Relaxed structures from a DFT study of C2H6 adsorbed on fluorinated β-Ga2O3(010), with 2.9 terminal F and 8.7 bridging F per nm²

They can include metastable forms and reference structures, such as a clean host or a free molecule. Learned potentials proposed many of the starting structures, and made any amorphous part.

A slab (C2F32Ga48H6O56), relaxed in r2SCAN+rVV10 with the first 48 atoms held:
144
Lattice="11.595 0 0 -2.9132 11.8541 0 0 0 31" pbc="T T F"
F 0.421 1.846 5.002
F 6.207 1.847 5.006
F 2.45 10.017 5.001
F 8.243 10.016 5
F 1.438 5.93 5.186
F 7.235 5.929 5.186
F 4.337 5.929 5.371
F 10.134 5.93 5.371
Ga 0.072 5.023 6.224
Ga 5.868 5.022 6.224
Ga 2.802 6.839 6.224
Ga 8.6 6.838 6.224
F 1.545 0.019 6.572
F 7.342 0.02 6.572
Ga 1.179 1.976 6.566
Ga 6.975 1.976 6.567
O 1.456 3.825 6.609
F 4.438 3.794 6.647
O 7.253 3.825 6.608
F 10.237 3.793 6.646
O 1.418 8.035 6.608
O 7.216 8.034 6.609
F -1.565 8.067 6.646
F 4.232 8.066 6.645
Ga 1.692 9.885 6.566
Ga 7.489 9.884 6.566
F 1.327 11.842 6.574
F 7.125 11.844 6.573
O 0.003 5.939 7.832
O 2.871 5.923 7.832
O 5.801 5.938 7.832
O 8.669 5.922 7.832
O 2.711 2.022 7.922
O 8.508 2.022 7.923
Ga 2.882 4.02 7.894
Ga 8.68 4.019 7.893
Ga -0.009 7.841 7.893
Ga 5.79 7.84 7.894
O 0.161 9.838 7.921
O 5.959 9.839 7.92
Ga 4.268 1.071 8.055
Ga 10.066 1.071 8.054
O 0.104 1.823 8.086
O 5.9 1.823 8.087
O 2.77 10.037 8.085
O 8.567 10.038 8.085
Ga -1.396 10.79 8.053
Ga 4.402 10.79 8.053
Ga -0.033 4.85 9.322
Ga 5.765 4.851 9.324
Ga 2.909 7.007 9.329
Ga 8.704 7.012 9.32
O 4.158 3.974 9.376
O 9.958 3.967 9.372
O -1.284 7.891 9.374
O 4.515 7.887 9.376
O 1.539 3.849 9.472
O 7.337 3.848 9.471
O 1.335 8.011 9.471
O 7.133 8.013 9.469
O 4.264 0.061 9.589
O 10.061 0.061 9.588
Ga 1.341 1.858 9.562
Ga 7.139 1.858 9.561
Ga 1.532 10.002 9.559
Ga 7.329 10.002 9.562
O -1.391 11.799 9.588
O 4.405 11.8 9.587
Ga 2.987 4.081 10.894
Ga 8.788 4.075 10.889
O 0.063 5.87 10.864
O 5.868 5.869 10.867
O 2.807 5.993 10.876
O 8.612 5.986 10.859
Ga -0.111 7.783 10.89
Ga 5.684 7.784 10.9
O 2.79 2.087 10.985
O 8.588 2.084 10.986
O 0.082 9.775 10.983
O 5.878 9.78 10.984
Ga 4.362 1.084 11.129
Ga 10.159 1.079 11.132
O 0.169 1.958 11.081
O 5.969 1.961 11.08
O 2.7 9.899 11.077
O 8.499 9.899 11.08
Ga -1.491 10.778 11.13
Ga 4.305 10.777 11.129
O 4.228 4.112 12.369
O 10.024 4.105 12.369
Ga 0.06 4.86 12.398
Ga 5.857 4.87 12.406
Ga 2.826 7.004 12.418
Ga 8.612 7.008 12.385
O 4.459 7.744 12.374
O -1.348 7.75 12.367
O 1.613 3.903 12.531
O 7.41 3.91 12.54
O 1.26 7.949 12.539
O 7.053 7.951 12.512
O 1.457 0.013 12.622
O 7.257 0.01 12.622
Ga 1.446 1.914 12.56
Ga 7.243 1.912 12.56
Ga 1.42 9.949 12.556
Ga 7.215 9.938 12.559
O 7.208 11.841 12.623
O 1.407 11.852 12.621
F -0.114 2.134 13.816
F 5.686 2.137 13.809
O 8.672 2.103 13.845
F 2.966 9.738 13.793
F 8.78 9.717 13.807
O -0.006 9.753 13.844
O 2.871 2.109 13.853
Ga 3.152 3.955 13.886
Ga 8.937 3.953 13.879
F 0.074 5.939 13.881
F 2.754 5.891 13.877
F 5.88 5.948 13.896
F 8.591 5.916 13.86
Ga -0.266 7.902 13.882
Ga 5.521 7.902 13.926
O 5.793 9.747 13.86
Ga 4.256 0.91 14.229
Ga 10.051 0.903 14.228
Ga -1.388 10.949 14.225
Ga 4.403 10.943 14.226
F 5.788 0.004 15.087
H 7.364 7.696 15.097
F 8.671 11.848 15.086
F 2.889 0.002 15.269
F 8.684 -0.001 15.271
F 4.439 7.779 15.304
F 3.939 4.093 15.441
F 9.636 4.107 15.472
F -0.998 7.765 15.463
C 7.353 7.792 16.2
H 8.339 8.209 16.415
H 6.591 8.517 16.487
H 7.928 5.738 16.557
H 6.173 6.013 16.595
C 7.145 6.437 16.853
H 7.185 6.536 17.938

A slab (C2F32Ga48H6O56), relaxed in r2SCAN+rVV10 with the first 48 atoms held:
144
Lattice="11.595 0 0 -2.9132 11.8541 0 0 0 31" pbc="T T F"
F 0.421 1.846 5.002
F 6.207 1.847 5.006
F 2.45 10.017 5.001
F 8.243 10.016 5
F 1.438 5.93 5.186
F 7.235 5.929 5.186
F 4.337 5.929 5.371
F 10.134 5.93 5.371
Ga 0.072 5.023 6.224
Ga 5.868 5.022 6.224
Ga 2.802 6.839 6.224
Ga 8.6 6.838 6.224
F 1.545 0.019 6.572
F 7.342 0.02 6.572
Ga 1.179 1.976 6.566
Ga 6.975 1.976 6.567
O 1.456 3.825 6.609
F 4.438 3.794 6.647
O 7.253 3.825 6.608
F 10.237 3.793 6.646
O 1.418 8.035 6.608
O 7.216 8.034 6.609
F -1.565 8.067 6.646
F 4.232 8.066 6.645
Ga 1.692 9.885 6.566
Ga 7.489 9.884 6.566
F 1.327 11.842 6.574
F 7.125 11.844 6.573
O 0.003 5.939 7.832
O 2.871 5.923 7.832
O 5.801 5.938 7.832
O 8.669 5.922 7.832
O 2.711 2.022 7.922
O 8.508 2.022 7.923
Ga 2.882 4.02 7.894
Ga 8.68 4.019 7.893
Ga -0.009 7.841 7.893
Ga 5.79 7.84 7.894
O 0.161 9.838 7.921
O 5.959 9.839 7.92
Ga 4.268 1.071 8.055
Ga 10.066 1.071 8.054
O 0.104 1.823 8.086
O 5.9 1.823 8.087
O 2.77 10.037 8.085
O 8.567 10.038 8.085
Ga -1.396 10.79 8.053
Ga 4.402 10.79 8.053
Ga 5.764 4.848 9.32
Ga -0.035 4.854 9.329
Ga 2.908 7.011 9.322
Ga 8.704 7.009 9.324
O 4.158 3.97 9.374
O 9.954 3.974 9.376
O -1.284 7.887 9.376
O 4.512 7.893 9.372
O 7.336 3.848 9.469
O 1.539 3.85 9.471
O 1.335 8.012 9.471
O 7.132 8.013 9.471
O 4.264 0.06 9.589
O 10.063 0.061 9.588
Ga 1.342 1.858 9.559
Ga 7.14 1.858 9.562
Ga 1.534 10.002 9.562
Ga 7.33 10.003 9.561
O -1.39 11.799 9.588
O 4.407 11.799 9.588
Ga 2.985 4.078 10.89
Ga 8.785 4.077 10.899
O 0.067 5.868 10.876
O 5.857 5.875 10.86
O 2.811 5.991 10.865
O 8.601 5.992 10.867
Ga -0.113 7.78 10.894
Ga 5.681 7.786 10.89
O 2.792 2.085 10.983
O 8.591 2.081 10.984
O 0.084 9.774 10.985
O 5.882 9.776 10.986
Ga 4.365 1.083 11.13
Ga 10.164 1.083 11.129
O 0.174 1.961 11.077
O 5.97 1.962 11.08
O 2.706 9.902 11.081
O 8.501 9.899 11.08
Ga -1.487 10.776 11.129
Ga 4.311 10.782 11.132
O 4.222 4.11 12.367
O 10.01 4.117 12.374
Ga 0.048 4.856 12.418
Ga 5.857 4.853 12.385
Ga 2.814 7 12.398
Ga 8.613 6.991 12.406
O -1.354 7.749 12.369
O 4.445 7.756 12.369
O 1.614 3.912 12.539
O 7.416 3.909 12.513
O 1.262 7.958 12.532
O 7.059 7.951 12.54
O 1.467 0.008 12.621
O 7.262 0.019 12.623
Ga 1.454 1.911 12.556
Ga 7.254 1.922 12.559
Ga 1.428 9.946 12.561
Ga 7.226 9.949 12.56
O 1.417 11.847 12.622
O 7.212 11.85 12.622
F -0.092 2.123 13.793
O 2.881 2.108 13.843
F 5.69 2.143 13.807
F 2.989 9.727 13.816
F 8.783 9.724 13.809
O 5.797 9.757 13.845
O 8.676 2.113 13.86
Ga 3.14 3.959 13.882
Ga 8.949 3.959 13.926
F 2.8 5.922 13.881
F 5.878 5.944 13.86
F 8.59 5.913 13.896
F 0.12 5.969 13.876
Ga -0.278 7.906 13.886
Ga 5.532 7.907 13.88
O 0.004 9.751 13.853
Ga 4.263 0.912 14.226
Ga 10.067 0.917 14.226
Ga -1.382 10.951 14.229
Ga 4.418 10.958 14.228
F 0 0.002 15.087
F 5.799 0.012 15.087
H 7.111 4.167 15.096
F 2.899 0.005 15.269
F 8.699 0.007 15.271
F 10.033 4.081 15.303
F -1.065 7.767 15.44
F 3.871 4.095 15.463
F 4.837 7.753 15.474
C 7.12 4.067 16.199
H 6.13 3.663 16.412
H 7.873 3.332 16.484
H 8.326 5.828 16.602
H 6.574 6.128 16.561
C 7.348 5.418 16.856
H 7.303 5.316 17.941

A slab (C2F32Ga48H6O56), relaxed in r2SCAN+rVV10 with the first 48 atoms held:
144
Lattice="11.595 0 0 -2.9132 11.8541 0 0 0 31" pbc="T T F"
F 0.421 1.846 5.002
F 6.207 1.847 5.006
F 2.45 10.017 5.001
F 8.243 10.016 5
F 1.438 5.93 5.186
F 7.235 5.929 5.186
F 4.337 5.929 5.371
F 10.134 5.93 5.371
Ga 0.072 5.023 6.224
Ga 5.868 5.022 6.224
Ga 2.802 6.839 6.224
Ga 8.6 6.838 6.224
F 1.545 0.019 6.572
F 7.342 0.02 6.572
Ga 1.179 1.976 6.566
Ga 6.975 1.976 6.567
O 1.456 3.825 6.609
F 4.438 3.794 6.647
O 7.253 3.825 6.608
F 10.237 3.793 6.646
O 1.418 8.035 6.608
O 7.216 8.034 6.609
F -1.565 8.067 6.646
F 4.232 8.066 6.645
Ga 1.692 9.885 6.566
Ga 7.489 9.884 6.566
F 1.327 11.842 6.574
F 7.125 11.844 6.573
O 0.003 5.939 7.832
O 2.871 5.923 7.832
O 5.801 5.938 7.832
O 8.669 5.922 7.832
O 2.711 2.022 7.922
O 8.508 2.022 7.923
Ga 2.882 4.02 7.894
Ga 8.68 4.019 7.893
Ga -0.009 7.841 7.893
Ga 5.79 7.84 7.894
O 0.161 9.838 7.921
O 5.959 9.839 7.92
Ga 4.268 1.071 8.055
Ga 10.066 1.071 8.054
O 0.104 1.823 8.086
O 5.9 1.823 8.087
O 2.77 10.037 8.085
O 8.567 10.038 8.085
Ga -1.396 10.79 8.053
Ga 4.402 10.79 8.053
Ga -0.034 4.85 9.321
Ga 5.765 4.852 9.326
Ga 2.909 7.007 9.329
Ga 8.705 7.013 9.319
O 4.158 3.975 9.377
O 9.958 3.966 9.372
O -1.285 7.892 9.373
O 4.515 7.887 9.376
O 1.539 3.849 9.472
O 7.337 3.848 9.471
O 1.335 8.011 9.47
O 7.133 8.013 9.469
O 4.264 0.061 9.588
O 10.061 0.061 9.588
Ga 1.341 1.858 9.562
Ga 7.139 1.858 9.562
Ga 1.532 10.002 9.559
Ga 7.329 10.003 9.561
O -1.391 11.8 9.588
O 4.405 11.8 9.587
Ga 2.988 4.081 10.895
Ga 8.788 4.074 10.889
O 0.063 5.87 10.864
O 5.869 5.87 10.87
O 2.807 5.993 10.876
O 8.612 5.986 10.857
Ga -0.111 7.783 10.889
Ga 5.684 7.784 10.899
O 2.791 2.088 10.985
O 8.587 2.084 10.986
O 0.082 9.776 10.983
O 5.878 9.78 10.985
Ga 4.361 1.084 11.13
Ga 10.158 1.079 11.131
O 0.169 1.958 11.08
O 5.969 1.959 11.081
O 2.7 9.898 11.076
O 8.499 9.899 11.078
Ga -1.492 10.778 11.13
Ga 4.304 10.778 11.129
O 4.228 4.116 12.373
O 10.025 4.102 12.367
Ga 0.059 4.86 12.397
Ga 5.857 4.873 12.412
Ga 2.825 7.005 12.418
Ga 8.611 7.008 12.382
O 4.459 7.743 12.373
O -1.349 7.753 12.364
O 1.612 3.903 12.531
O 7.408 3.909 12.541
O 1.259 7.949 12.538
O 7.052 7.951 12.511
O 1.457 0.012 12.622
O 7.259 0.008 12.624
Ga 1.446 1.914 12.56
Ga 7.243 1.91 12.561
Ga 1.42 9.949 12.555
Ga 7.215 9.94 12.557
O 7.208 11.842 12.622
O 1.408 11.851 12.621
F -0.115 2.136 13.813
O 2.871 2.107 13.85
F 5.686 2.135 13.811
O 8.673 2.103 13.845
F 2.967 9.737 13.789
F 8.78 9.72 13.801
O -0.006 9.753 13.845
Ga 3.148 3.954 13.887
Ga 8.938 3.953 13.879
F 0.072 5.94 13.88
F 2.755 5.894 13.877
F 8.592 5.912 13.85
F 5.883 5.953 13.906
Ga -0.269 7.903 13.88
Ga 5.52 7.9 13.924
O 5.801 9.745 13.865
Ga 4.256 0.908 14.23
Ga 10.052 0.903 14.227
Ga -1.389 10.949 14.227
Ga 4.404 10.938 14.228
F 5.788 0.001 15.086
F 11.584 -0.001 15.084
H 7.489 7.881 15.08
F 2.888 0.002 15.27
F 8.684 0 15.271
F 4.43 7.809 15.299
F 3.922 4.09 15.446
F 9.623 4.115 15.476
F -1.014 7.767 15.455
C 7.443 7.702 16.169
H 8.195 6.932 16.342
H 6.465 7.303 16.438
H 7.057 9.79 16.638
H 8.767 9.333 16.674
C 7.755 8.994 16.904
H 7.697 8.844 17.982

A slab (C2F32Ga48H6O56), relaxed in r2SCAN+rVV10 with the first 48 atoms held:
144
Lattice="11.595 0 0 -2.9132 11.8541 0 0 0 31" pbc="T T F"
F 0.421 1.846 5.002
F 6.207 1.847 5.006
F 2.45 10.017 5.001
F 8.243 10.016 5
F 1.438 5.93 5.186
F 7.235 5.929 5.186
F 4.337 5.929 5.371
F 10.134 5.93 5.371
Ga 0.072 5.023 6.224
Ga 5.868 5.022 6.224
Ga 2.802 6.839 6.224
Ga 8.6 6.838 6.224
F 1.545 0.019 6.572
F 7.342 0.02 6.572
Ga 1.179 1.976 6.566
Ga 6.975 1.976 6.567
O 1.456 3.825 6.609
F 4.438 3.794 6.647
O 7.253 3.825 6.608
F 10.237 3.793 6.646
O 1.418 8.035 6.608
O 7.216 8.034 6.609
F -1.565 8.067 6.646
F 4.232 8.066 6.645
Ga 1.692 9.885 6.566
Ga 7.489 9.884 6.566
F 1.327 11.842 6.574
F 7.125 11.844 6.573
O 0.003 5.939 7.832
O 2.871 5.923 7.832
O 5.801 5.938 7.832
O 8.669 5.922 7.832
O 2.711 2.022 7.922
O 8.508 2.022 7.923
Ga 2.882 4.02 7.894
Ga 8.68 4.019 7.893
Ga -0.009 7.841 7.893
Ga 5.79 7.84 7.894
O 0.161 9.838 7.921
O 5.959 9.839 7.92
Ga 4.268 1.071 8.055
Ga 10.066 1.071 8.054
O 0.104 1.823 8.086
O 5.9 1.823 8.087
O 2.77 10.037 8.085
O 8.567 10.038 8.085
Ga -1.396 10.79 8.053
Ga 4.402 10.79 8.053
Ga -0.034 4.85 9.322
Ga 5.765 4.851 9.325
Ga 2.909 7.007 9.329
Ga 8.704 7.012 9.319
O 4.158 3.974 9.376
O 9.958 3.967 9.373
O -1.285 7.891 9.373
O 4.515 7.887 9.376
O 1.539 3.85 9.472
O 7.337 3.848 9.472
O 1.335 8.011 9.471
O 7.132 8.013 9.469
O 4.264 0.061 9.589
O 10.062 0.061 9.588
Ga 1.341 1.858 9.562
Ga 7.139 1.858 9.562
Ga 1.532 10.002 9.559
Ga 7.329 10.002 9.561
O -1.391 11.799 9.588
O 4.405 11.8 9.588
Ga 2.987 4.081 10.895
Ga 8.788 4.074 10.89
O 0.063 5.871 10.865
O 5.868 5.869 10.869
O 2.807 5.994 10.877
O 8.612 5.986 10.859
Ga -0.111 7.783 10.89
Ga 5.683 7.783 10.9
O 2.79 2.087 10.985
O 8.587 2.084 10.986
O 0.082 9.775 10.983
O 5.878 9.779 10.984
Ga 4.362 1.085 11.13
Ga 10.159 1.079 11.132
O 0.169 1.959 11.081
O 5.969 1.96 11.081
O 2.701 9.898 11.077
O 8.5 9.898 11.079
Ga -1.491 10.777 11.13
Ga 4.305 10.778 11.129
O 4.227 4.113 12.372
O 10.025 4.104 12.369
Ga 0.06 4.862 12.399
Ga 5.856 4.87 12.409
Ga 2.826 7.005 12.418
Ga 8.612 7.006 12.385
O 4.46 7.743 12.376
O -1.349 7.751 12.367
O 1.612 3.904 12.533
O 7.409 3.909 12.54
O 1.26 7.949 12.54
O 7.053 7.95 12.513
O 1.457 0.013 12.622
O 7.259 0.008 12.624
Ga 1.446 1.914 12.561
Ga 7.243 1.911 12.562
Ga 1.421 9.949 12.555
Ga 7.216 9.939 12.558
O 7.209 11.842 12.623
O 1.408 11.852 12.621
F -0.114 2.134 13.816
F 5.687 2.136 13.811
O 8.672 2.103 13.847
F 2.967 9.737 13.791
F 8.78 9.718 13.807
O -0.005 9.754 13.843
O 2.871 2.107 13.852
Ga 3.148 3.954 13.887
Ga 8.939 3.953 13.881
F 0.073 5.941 13.883
F 2.756 5.894 13.879
F 5.876 5.947 13.902
F 8.587 5.911 13.856
Ga -0.267 7.904 13.882
Ga 5.525 7.898 13.927
O 5.8 9.745 13.861
Ga 4.257 0.909 14.23
Ga 10.051 0.902 14.229
Ga -1.387 10.949 14.226
Ga 4.405 10.938 14.228
F 5.789 0.001 15.086
H 7.423 7.913 15.082
F 8.674 11.85 15.087
F 2.89 0.001 15.27
F 8.684 -0.001 15.271
F 4.446 7.813 15.311
F 3.925 4.09 15.446
F 9.635 4.114 15.473
F -1.009 7.776 15.459
C 7.394 7.65 16.156
H 8.318 7.091 16.302
H 6.549 6.99 16.352
H 6.419 9.477 16.809
H 8.182 9.573 16.772
C 7.338 8.917 16.991
H 7.373 8.674 18.053
